Relaxed structures: In0.25Al0.125Ga0.625As/Al0.625Ga0.375As0.75Sb0.25 on GaAs(001)

Each layer is strained to the substrate's lattice, and an alloy is one quasirandom cell.

A superlattice of the two layers (Al21As43Ga20In7Sb5), relaxed in r2SCAN:
96
Lattice="7.9917 0 0 0 7.9917 0 0 0 35.3028" pbc="T T T"
Ga 0.047 4.024 0.72
Al 3.949 4.02 0.712
In 0.024 7.973 0.728
In 3.97 7.97 0.687
As 6.001 4.09 2.07
As 1.989 3.996 2.214
As 5.982 7.891 2.291
As 2.008 0.005 2.391
Al 1.976 2.044 3.72
In 6.015 2.058 3.688
Ga 1.984 5.948 3.716
Ga 6.014 5.928 3.689
As 4.006 5.886 5.088
As 3.906 2.105 5.168
As 7.988 5.975 5.171
As 0.086 1.999 5.256
Ga 0.01 4.006 6.632
Ga 3.985 4.014 6.634
Ga 0.01 7.969 6.648
In 3.988 7.972 6.634
As 1.996 4.012 8.05
As 5.995 3.998 8.034
As 1.908 7.983 8.18
As 6.084 7.991 8.162
Ga 1.98 2.049 9.518
Ga 6.011 2.045 9.516
Ga 1.981 5.948 9.518
Ga 6.012 5.949 9.515
As 3.996 2.088 10.918
As 0.009 5.889 10.937
As 3.987 5.906 10.897
As 7.99 2.103 10.958
Al 3.986 4.013 12.426
Ga 0.004 4.011 12.471
In 0.028 7.978 12.461
In 3.969 7.979 12.453
As 2.009 3.988 13.899
As 5.979 4.078 13.859
As 5.993 7.895 14.038
As 2 0.006 14.135
Al 1.995 2.064 15.436
Ga 1.999 5.923 15.422
In 5.99 2.035 15.47
Ga 5.992 5.946 15.451
As 0.016 5.942 16.875
As 3.978 5.944 16.873
As 0.113 2.04 16.972
As 3.877 2.041 16.97
Al 0.118 7.965 18.273
Al 3.871 7.966 18.263
Al 0.01 4.014 18.4
Al 3.986 4.015 18.389
Sb 5.984 0.004 19.778
As 2.005 4.017 19.808
As 5.987 3.998 19.816
As 2.002 7.968 19.83
Al 2.009 2.025 21.219
Al 5.981 2.092 21.334
Ga 5.981 5.923 21.321
Al 2.01 5.965 21.256
As 0.033 2.032 22.668
As 3.96 2.032 22.723
As 0.023 5.961 22.678
As 3.97 5.961 22.735
Al 0.086 0.001 24.028
Al 3.897 0.002 24.105
Ga 0.008 3.999 24.137
Ga 3.985 3.997 24.217
Sb 6.025 0.003 25.6
As 1.956 3.994 25.592
As 6.034 3.993 25.614
As 1.954 7.988 25.584
Al 1.898 2.005 27.001
Ga 1.921 5.976 27.013
Ga 6.094 2.078 27.128
Ga 6.096 5.914 27.123
As 0.049 2.026 28.592
Sb 3.963 2.032 28.586
As 0.049 5.967 28.59
Sb 3.971 5.968 28.596
Al 0.084 0.001 29.988
Al 0.028 3.995 30.065
Al 3.88 0.009 30.192
Al 3.983 3.993 30.27
As 1.926 0.013 31.627
Sb 6.034 0.008 31.631
As 1.948 3.985 31.588
As 6.049 3.987 31.568
Al 1.974 5.967 33.005
Al 1.967 2.03 33.054
Al 6.014 2.131 33.145
Ga 6.02 5.878 33.113
As 3.954 5.881 34.44
As 0.021 2.102 34.533
As 3.965 2.113 34.487
As 0.044 5.897 34.485
